Relaxed structures from a DFT study of N on O's site at the I1 stacking fault on (0001) in ZnO (P63mc)

They can include metastable forms and reference structures, such as a clean host or a free molecule. Learned potentials proposed many of the starting structures, and made any amorphous part.

A guest at one site (NO107Zn108, charge -1), relaxed in r2SCAN:
216
Lattice="9.7068 -5.6042 0 0 11.2085 0 -1.6178 0.934 23.4646" pbc="T T T"
Zn 4.853 -2.802 0.011
Zn 8.108 -2.814 0.017
Zn 0 0.022 0.017
Zn 3.235 0.022 0.018
Zn 6.477 -0.004 0.01
Zn 4.834 2.791 0.018
Zn 8.089 2.802 0.011
Zn 0.019 5.593 0.017
Zn 3.216 5.593 0.017
Zn 6.465 5.601 0.01
Zn 1.618 8.413 0.01
Zn 1.617 2.802 0.075
O 4.853 -2.802 1.983
O 8.056 -2.818 1.986
O 3.265 -0.02 1.986
O 6.491 -0.012 1.984
N 1.617 2.802 1.988
O 4.886 2.786 1.986
O 8.089 2.802 1.983
O -0.003 5.64 1.986
O 3.238 5.64 1.986
O 6.451 5.593 1.984
O 1.618 8.43 1.984
O -0.03 11.188 1.986
Zn 8.121 -0.953 2.597
Zn 1.617 -0.897 2.597
Zn 4.871 -0.936 2.61
Zn 0.051 1.897 2.59
Zn 3.184 1.898 2.59
Zn 6.482 1.854 2.61
Zn 1.618 4.611 2.591
Zn 4.821 4.652 2.597
Zn 8.071 4.668 2.61
Zn 0.007 7.488 2.61
Zn 3.228 7.489 2.61
Zn 6.46 7.458 2.61
O 1.618 -0.933 4.587
O 4.861 -0.939 4.595
O 8.09 -0.934 4.587
O -0.023 1.855 4.615
O 3.259 1.855 4.615
O 6.48 1.864 4.595
O 1.618 4.697 4.615
O 4.853 4.67 4.587
O 8.081 4.665 4.595
O -0.001 7.482 4.595
O 3.236 7.482 4.595
O 6.462 7.468 4.595
Zn 1.618 2.802 5.147
Zn 4.853 -2.802 5.213
Zn 8.085 -2.803 5.202
Zn 3.239 -0.003 5.202
Zn 6.476 -0.003 5.206
Zn 4.858 2.801 5.202
Zn 8.089 2.802 5.213
Zn -0.001 5.609 5.202
Zn 3.237 5.608 5.202
Zn 6.467 5.602 5.206
Zn 1.618 8.412 5.206
Zn -0.003 11.206 5.202
O 4.853 -2.802 7.198
O 8.083 -2.8 7.194
O 3.237 -0.006 7.194
O 6.472 0 7.193
O 1.618 2.802 7.165
O 4.86 2.805 7.194
O 8.089 2.802 7.198
O -0.005 5.609 7.195
O 3.241 5.609 7.194
O 6.471 5.604 7.193
O 1.618 8.407 7.193
O -0.001 11.202 7.194
Zn 6.471 -3.737 7.809
Zn 1.618 -0.933 7.808
Zn 4.854 -0.933 7.809
Zn 8.09 -0.934 7.808
Zn 0.005 1.871 7.784
Zn 3.23 1.871 7.784
Zn 6.471 1.867 7.809
Zn 1.618 4.664 7.784
Zn 4.853 4.67 7.808
Zn 8.088 4.671 7.809
Zn 0.001 7.473 7.809
Zn 3.234 7.473 7.809
O 1.618 -0.933 9.792
O 4.855 -0.934 9.794
O 8.089 -0.934 9.793
O 0 1.869 9.777
O 3.235 1.869 9.777
O 6.472 1.867 9.793
O 1.618 4.67 9.777
O 4.853 4.67 9.792
O 8.088 4.671 9.793
O 0.001 7.474 9.794
O 3.235 7.474 9.794
O 6.47 7.471 9.794
Zn 4.853 -2.802 10.413
Zn 8.092 -2.804 10.407
Zn 0 0.004 10.407
Zn 3.236 0.004 10.406
Zn 6.473 -0.001 10.415
Zn 1.618 2.802 10.4
Zn 4.85 2.8 10.406
Zn 8.089 2.803 10.413
Zn 0.004 5.603 10.407
Zn 3.232 5.603 10.407
Zn 6.47 5.603 10.414
Zn 1.618 8.408 10.414
O 4.853 -2.802 12.399
O 8.089 -2.803 12.395
O -0.001 0.001 12.395
O 3.236 0.001 12.394
O 6.472 0 12.4
O 1.618 2.802 12.389
O 4.853 2.801 12.394
O 8.089 2.803 12.399
O 0.001 5.604 12.395
O 3.234 5.604 12.395
O 6.47 5.603 12.4
O 1.618 8.408 12.4
Zn 3.236 -1.866 13.026
Zn 6.472 -1.869 13.024
Zn 1.618 0.935 13.021
Zn 4.853 0.934 13.024
Zn 8.09 0.934 13.024
Zn 0.001 3.736 13.02
Zn 3.235 3.736 13.021
Zn 6.469 3.735 13.026
Zn 1.618 6.54 13.024
Zn 4.851 6.538 13.024
Zn 8.088 6.537 13.024
Zn -0.001 9.342 13.024
O 3.235 -1.868 15.002
O 6.469 -1.868 15.001
O 1.618 0.932 14.998
O 4.852 0.935 15.001
O 8.088 0.935 15.001
O 0 3.736 14.998
O 3.237 3.736 14.998
O 6.47 3.736 15.002
O 1.619 6.54 15.001
O 4.853 6.538 15.001
O 8.088 6.536 15.001
O -0.001 9.34 15.001
Zn 8.088 -2.803 15.629
Zn 0 -0.001 15.633
Zn 3.236 0 15.637
Zn 6.47 0.001 15.633
Zn 1.619 2.801 15.629
Zn 4.853 2.801 15.637
Zn 8.088 2.803 15.637
Zn 0 5.605 15.629
Zn 3.236 5.604 15.633
Zn 6.469 5.603 15.637
Zn 1.617 8.408 15.637
Zn 4.852 8.406 15.637
O 8.085 -2.805 17.601
O 3.238 -0.001 17.609
O 6.469 0.001 17.605
O 1.622 2.8 17.6
O 4.856 2.8 17.609
O 8.089 2.806 17.609
O 0 5.608 17.601
O 3.237 5.605 17.605
O 6.468 5.602 17.609
O 1.617 8.41 17.609
O 4.85 8.404 17.609
O 0 11.207 17.605
Zn 6.469 -1.867 18.244
Zn 1.618 0.932 18.244
Zn 8.087 0.935 18.244
Zn 0 3.736 18.227
Zn 3.237 3.737 18.244
Zn 1.619 6.54 18.244
Zn 8.088 6.536 18.244
Zn 3.235 -1.868 18.256
Zn 4.854 0.933 18.255
Zn 6.471 3.736 18.256
Zn 4.852 6.537 18.255
Zn 0 9.342 18.255
O 3.235 -1.868 20.225
O 6.466 -1.865 20.21
O 1.617 0.928 20.21
O 4.853 0.934 20.225
O 8.083 0.936 20.21
O 0 3.736 20.189
O 3.24 3.74 20.21
O 6.471 3.736 20.225
O 1.623 6.541 20.21
O 4.853 6.538 20.225
O 8.089 6.532 20.21
O 0 9.341 20.225
Zn 8.092 -2.8 20.844
Zn 1.613 2.804 20.844
Zn 0 5.6 20.844
Zn 4.857 -2.801 20.869
Zn 0 0.004 20.87
Zn 3.232 0.002 20.869
Zn 6.474 -0.002 20.87
Zn 4.849 2.803 20.869
Zn 8.089 2.798 20.869
Zn 3.232 5.602 20.87
Zn 6.474 5.606 20.869
Zn 1.617 8.402 20.869
O 8.08 -2.807 22.791
O 0 0.007 22.838
O 3.236 0.001 22.837
O 6.477 -0.004 22.838
O 1.626 2.797 22.791
O 4.853 2.801 22.837
O 8.09 2.802 22.836
O 0 5.614 22.791
O 3.229 5.6 22.838
O 6.47 5.605 22.836
O 1.616 8.407 22.837
O 4.853 8.405 22.836

A guest at one site (NO107Zn108, charge -1), relaxed in r2SCAN:
216
Lattice="9.7068 -5.6042 0 0 11.2085 0 -1.6178 0.934 23.4646" pbc="T T T"
Zn 8.077 -2.788 0.003
Zn 9.689 0.002 0.003
Zn 8.099 2.816 0.003
Zn 6.488 5.606 0.003
Zn 1.624 8.39 0.003
Zn 4.846 8.39 0.003
O 8.08 -2.798 1.989
O 0 0 1.981
O 3.235 -0.027 2.009
O 6.47 0 1.98
O 1.594 2.816 2.009
O 4.876 2.816 2.008
O 8.097 2.806 1.988
O -0.008 5.609 1.989
O 3.235 5.603 1.981
O 6.479 5.61 1.989
O 1.617 8.397 1.989
O 4.854 8.397 1.989
Zn 3.235 1.868 2.54
Zn 6.471 -3.736 2.606
Zn 4.854 -0.938 2.596
Zn 8.084 -0.932 2.599
Zn -0.005 1.869 2.596
Zn 6.475 1.869 2.595
Zn 1.614 4.673 2.596
Zn 4.856 4.673 2.596
Zn 8.093 4.673 2.599
Zn 0 7.472 2.606
Zn 3.235 7.467 2.599
Zn 1.616 10.27 2.596
O 6.471 -3.736 4.592
O 4.859 -0.938 4.588
O 8.089 -0.934 4.587
O -0.006 1.866 4.588
O 3.236 1.868 4.558
O 6.478 1.866 4.588
O 1.617 4.677 4.588
O 4.855 4.677 4.588
O 8.089 4.671 4.587
O 0 7.473 4.592
O 3.236 7.472 4.587
O 1.613 10.271 4.588
Zn 4.852 -2.802 5.202
Zn 8.089 -2.801 5.203
Zn 0.001 0.001 5.201
Zn 3.236 0.006 5.177
Zn 6.471 0.001 5.201
Zn 1.623 2.799 5.178
Zn 4.848 2.799 5.177
Zn 8.089 2.804 5.202
Zn -0.001 5.604 5.203
Zn 3.236 5.604 5.201
Zn 6.472 5.604 5.203
Zn 1.619 8.406 5.203
O 4.853 -2.803 7.187
O 8.089 -2.801 7.187
O 0 0 7.186
O 3.236 0.001 7.17
O 6.472 0 7.186
O 1.619 2.802 7.171
O 4.853 2.802 7.17
O 8.09 2.803 7.187
O -0.001 5.605 7.187
O 3.236 5.605 7.186
O 6.472 5.605 7.187
O 1.619 8.406 7.187
Zn 6.471 -3.736 7.806
Zn 1.622 -0.931 7.798
Zn 4.85 -0.932 7.799
Zn 8.088 -0.933 7.806
Zn 0.004 1.871 7.799
Zn 3.236 1.868 7.792
Zn 6.468 1.87 7.799
Zn 1.618 4.667 7.799
Zn 4.854 4.666 7.798
Zn 8.09 4.671 7.806
Zn 0 7.473 7.806
Zn 3.236 7.472 7.806
O 6.471 -3.736 9.786
O 1.619 -0.932 9.781
O 4.854 -0.933 9.781
O 8.09 -0.934 9.786
O 0.001 1.869 9.782
O 3.236 1.868 9.776
O 6.471 1.869 9.781
O 1.618 4.67 9.782
O 4.853 4.669 9.781
O 8.089 4.67 9.787
O 0 7.474 9.786
O 3.236 7.474 9.787
Zn 4.854 -2.8 10.413
Zn 8.09 -2.803 10.411
Zn 0.001 0.001 10.41
Zn 3.237 0.002 10.409
Zn 6.471 0.001 10.41
Zn 1.62 2.802 10.408
Zn 4.853 2.802 10.409
Zn 8.088 2.802 10.413
Zn 0.002 5.605 10.411
Zn 3.236 5.604 10.41
Zn 6.469 5.604 10.412
Zn 1.618 8.409 10.412
O 4.854 -2.801 12.395
O 8.087 -2.803 12.393
O 3.237 0 12.391
O 6.472 0 12.392
O 1.618 2.802 12.391
O 4.855 2.802 12.391
O 8.088 2.802 12.395
O 0 5.606 12.393
O 3.236 5.607 12.392
O 6.469 5.604 12.393
O 1.618 8.409 12.393
O -0.001 11.207 12.392
Zn 3.236 -1.868 13.03
Zn 6.471 -1.867 13.03
Zn 1.618 0.932 13.022
Zn 4.855 0.934 13.026
Zn 8.088 0.935 13.03
Zn -0.001 3.737 13.023
Zn 3.238 3.738 13.022
Zn 6.472 3.737 13.03
Zn 1.618 6.541 13.026
Zn 4.854 6.54 13.03
Zn 8.087 6.537 13.026
Zn -0.001 9.34 13.03
O 6.468 -1.866 15.003
O 1.617 0.929 14.994
O 4.855 0.933 14.998
O 8.085 0.936 15.003
O -0.004 3.738 14.994
O 3.239 3.739 14.994
O 6.473 3.738 15.003
O 1.617 6.541 14.998
O 4.856 6.54 15.003
O 8.087 6.537 14.998
O 0 9.337 15.003
O 3.235 9.337 15.003
Zn 4.853 -2.802 15.649
Zn 8.087 -2.803 15.637
Zn 3.237 -0.001 15.637
Zn 6.47 0.001 15.649
Zn 1.617 2.802 15.621
Zn 4.855 2.801 15.637
Zn 8.088 2.802 15.649
Zn -0.001 5.607 15.637
Zn 3.235 5.607 15.637
Zn 6.472 5.605 15.649
Zn 1.617 8.405 15.649
Zn -0.002 11.207 15.637
O 4.853 -2.802 17.618
O 8.083 -2.806 17.603
O 3.241 -0.003 17.603
O 6.47 0 17.618
O 1.617 2.802 17.582
O 4.858 2.798 17.603
O 8.088 2.802 17.618
O 0 5.61 17.603
O 3.234 5.61 17.603
O 6.471 5.604 17.618
O 1.617 8.406 17.618
O -0.006 11.206 17.603
Zn 1.617 0.939 18.237
Zn 0.003 3.734 18.237
Zn 3.231 3.734 18.238
Zn 8.092 -4.668 18.263
Zn 3.234 -1.864 18.262
Zn 6.474 -1.87 18.262
Zn 4.849 0.936 18.264
Zn 8.091 0.932 18.262
Zn 6.467 3.735 18.263
Zn 1.617 6.534 18.263
Zn 4.85 6.536 18.262
Zn 0 9.344 18.262
O 8.094 -4.667 20.231
O 6.47 -1.867 20.23
O 1.617 0.924 20.184
O 4.846 0.937 20.231
O 8.087 0.933 20.23
O -0.01 3.741 20.184
O 3.243 3.741 20.184
O 6.47 3.737 20.23
O 1.617 6.531 20.231
O 4.853 6.537 20.23
O 0 9.339 20.23
O 3.233 9.34 20.23
Zn 4.852 -2.802 20.869
Zn 8.107 -2.791 20.875
Zn 0.018 0.011 20.875
Zn 3.215 0.011 20.875
Zn 6.464 0.003 20.868
Zn 1.616 2.802 20.933
Zn 4.833 2.813 20.875
Zn 8.088 2.802 20.869
Zn -0.001 5.581 20.875
Zn 3.234 5.581 20.875
Zn 6.476 5.607 20.868
Zn 1.617 8.399 20.868
O 4.852 -2.802 22.841
O 8.055 -2.787 22.844
O 3.237 -0.036 22.844
O 6.45 0.012 22.842
N 1.617 2.802 22.846
O 4.885 2.818 22.844
O 8.088 2.802 22.841
O -0.031 5.624 22.844
O 3.265 5.624 22.844
O 6.491 5.616 22.842
O 1.617 8.382 22.842
O -0.004 11.172 22.844
Zn 1.617 0.993 23.448
Zn 0.05 3.706 23.448
Zn 3.184 3.706 23.448
Zn -1.586 0.952 23.455
Zn 4.82 0.952 23.455
Zn 1.617 6.501 23.455
